Relaxed crystal structures

Ba16TiOsW6O40 (P1), relaxed in r2SCAN:
{"group": "P1", "cell": {"a": 9.389, "b": 9.39, "c": 11.517, "alpha": 90.34, "beta": 90.34, "gamma": 75.52}, "sites": [["Ba", "1a", 0.0059, 0.0179, 0.2084], ["Ba", "1a", 0.5183, 0.5031, 0.2106], ["Ba", "1a", 0.2636, 0.2677, 0.2807], ["Ba", "1a", 0.7663, 0.7596, 0.2791], ["Ba", "1a", 0.1606, 0.1718, 0.935], ["Ba", "1a", 0.673, 0.6592, 0.9327], ["Ba", "1a", 0.4192, 0.4162, 0.5908], ["Ba", "1a", 0.9092, 0.9093, 0.5994], ["Ba", "1a", 0.9874, 0.4935, 0.7259], ["Ba", "1a", 0.4947, 0.9843, 0.7234], ["Ba", "1a", 0.2452, 0.7396, 0.793], ["Ba", "1a", 0.7455, 0.2481, 0.7965], ["Ba", "1a", 0.8427, 0.347, 0.3987], ["Ba", "1a", 0.3504, 0.8408, 0.4036], ["Ba", "1a", 0.0823, 0.5806, 0.0748], ["Ba", "1a", 0.5949, 0.0939, 0.0805], ["Os", "1a", 0.1644, 0.163, 0.5598], ["Ti", "1a", 0.8451, 0.3441, 0.0789], ["W", "1a", 0.6638, 0.6601, 0.5643], ["W", "1a", 0.0924, 0.6063, 0.4394], ["W", "1a", 0.916, 0.919, 0.9311], ["W", "1a", 0.4185, 0.4125, 0.9317], ["W", "1a", 0.3385, 0.8364, 0.0719], ["W", "1a", 0.6054, 0.0896, 0.4391], ["O", "1a", 0.8833, 0.115, -0.0016], ["O", "1a", 0.1298, 0.8764, 0.001], ["O", "1a", 0.3767, 0.6265, 0.0009], ["O", "1a", 0.615, 0.3791, -0.0013], ["O", "1a", 0.1323, 0.3599, 0.5083], ["O", "1a", 0.3621, 0.1295, 0.5083], ["O", "1a", 0.6288, 0.8826, 0.5018], ["O", "1a", 0.882, 0.6322, 0.5019], ["O", "1a", 0.1166, 0.1141, 0.408], ["O", "1a", 0.6197, 0.6186, 0.4056], ["O", "1a", 0.355, 0.3595, 0.0843], ["O", "1a", 0.8624, 0.855, 0.0825], ["O", "1a", 0.8949, 0.3956, 0.9171], ["O", "1a", 0.3951, 0.8903, 0.9193], ["O", "1a", 0.1417, 0.6298, 0.5982], ["O", "1a", 0.6303, 0.1403, 0.5983], ["O", "1a", 0.2213, 0.2197, 0.7001], ["O", "1a", 0.735, 0.735, 0.6957], ["O", "1a", 0.4905, 0.494, 0.8028], ["O", "1a", 0.9991, 0.9909, 0.802], ["O", "1a", 0.7574, 0.2563, 0.1964], ["O", "1a", 0.2593, 0.756, 0.1961], ["O", "1a", 0.0254, 0.5168, 0.3145], ["O", "1a", 0.5168, 0.0244, 0.312], ["O", "1a", 0.9731, 0.1997, 0.6016], ["O", "1a", 0.2022, 0.9712, 0.6019], ["O", "1a", 0.4706, 0.7097, 0.6068], ["O", "1a", 0.7125, 0.468, 0.6075], ["O", "1a", 0.2237, 0.4635, 0.8768], ["O", "1a", 0.4606, 0.2218, 0.8763], ["O", "1a", 0.7256, 0.963, 0.875], ["O", "1a", 0.9678, 0.7245, 0.8757], ["O", "1a", 0.0358, 0.2877, 0.132], ["O", "1a", 0.292, 0.0265, 0.1281], ["O", "1a", 0.5289, 0.7898, 0.1282], ["O", "1a", 0.7887, 0.5348, 0.1317], ["O", "1a", 0.2857, 0.5456, 0.3974], ["O", "1a", 0.5453, 0.2836, 0.3974], ["O", "1a", 0.7941, 0.0495, 0.3953], ["O", "1a", 0.0524, 0.7945, 0.395]]}

Ba16TiOsW6O40 (Cm), relaxed in HSE06:
{"group": "Cm", "cell": {"a": 14.941, "b": 11.495, "c": 11.503, "beta": 90.69}, "sites": [["Ba", "2a", 0, 0, 0], ["Ba", "2a", 0.0867, 0, 0.6141], ["Ba", "2a", 0.2416, 0, 0.9286], ["Ba", "2a", 0.3395, 0, 0.2768], ["Ba", "2a", 0.4937, 0, 0.9989], ["Ba", "2a", 0.5981, 0, 0.6073], ["Ba", "2a", 0.744, 0, 0.9288], ["Ba", "2a", 0.8542, 0, 0.2861], ["Ba", "4b", 0.0185, 0.2406, 0.4097], ["Ba", "4b", 0.1675, 0.2435, 0.1329], ["Ba", "4b", 0.2659, 0.2517, 0.4811], ["Ba", "4b", 0.4105, 0.254, 0.7996], ["Ti", "2a", 0.1021, 0, 0.2804], ["Os", "2a", 0.3446, 0, 0.6486], ["W", "2a", 0.5912, 0, 0.2732], ["W", "2a", 0.8433, 0, 0.6432], ["W", "4b", 0.1601, 0.2572, 0.7682], ["W", "4b", 0.4184, 0.2526, 0.1367], ["O", "2a", 0.0173, 0, 0.3999], ["O", "2a", 0.1469, 0, 0.1164], ["O", "2a", 0.2893, 0, 0.5095], ["O", "2a", 0.3904, 0, 0.8006], ["O", "2a", 0.515, 0, 0.4003], ["O", "2a", 0.6427, 0, 0.1196], ["O", "2a", 0.7716, 0, 0.5111], ["O", "2a", 0.8862, 0, 0.802], ["O", "4b", 0.0024, 0.1341, 0.2016], ["O", "4b", 0.0053, 0.3766, 0.204], ["O", "4b", 0.0873, 0.3709, 0.8128], ["O", "4b", 0.0951, 0.1307, 0.8104], ["O", "4b", 0.1232, 0.2444, 0.6098], ["O", "4b", 0.1624, 0.3812, 0.3266], ["O", "4b", 0.1689, 0.1234, 0.3294], ["O", "4b", 0.2385, 0.2468, 0.8927], ["O", "4b", 0.2507, 0.3747, 0.7048], ["O", "4b", 0.2639, 0.1147, 0.6982], ["O", "4b", 0.3444, 0.3692, 0.0852], ["O", "4b", 0.3468, 0.1301, 0.0847], ["O", "4b", 0.3661, 0.2479, 0.2913], ["O", "4b", 0.4149, 0.3803, 0.6002], ["O", "4b", 0.4215, 0.1125, 0.6084], ["O", "4b", 0.4912, 0.2479, 0.0059]]}
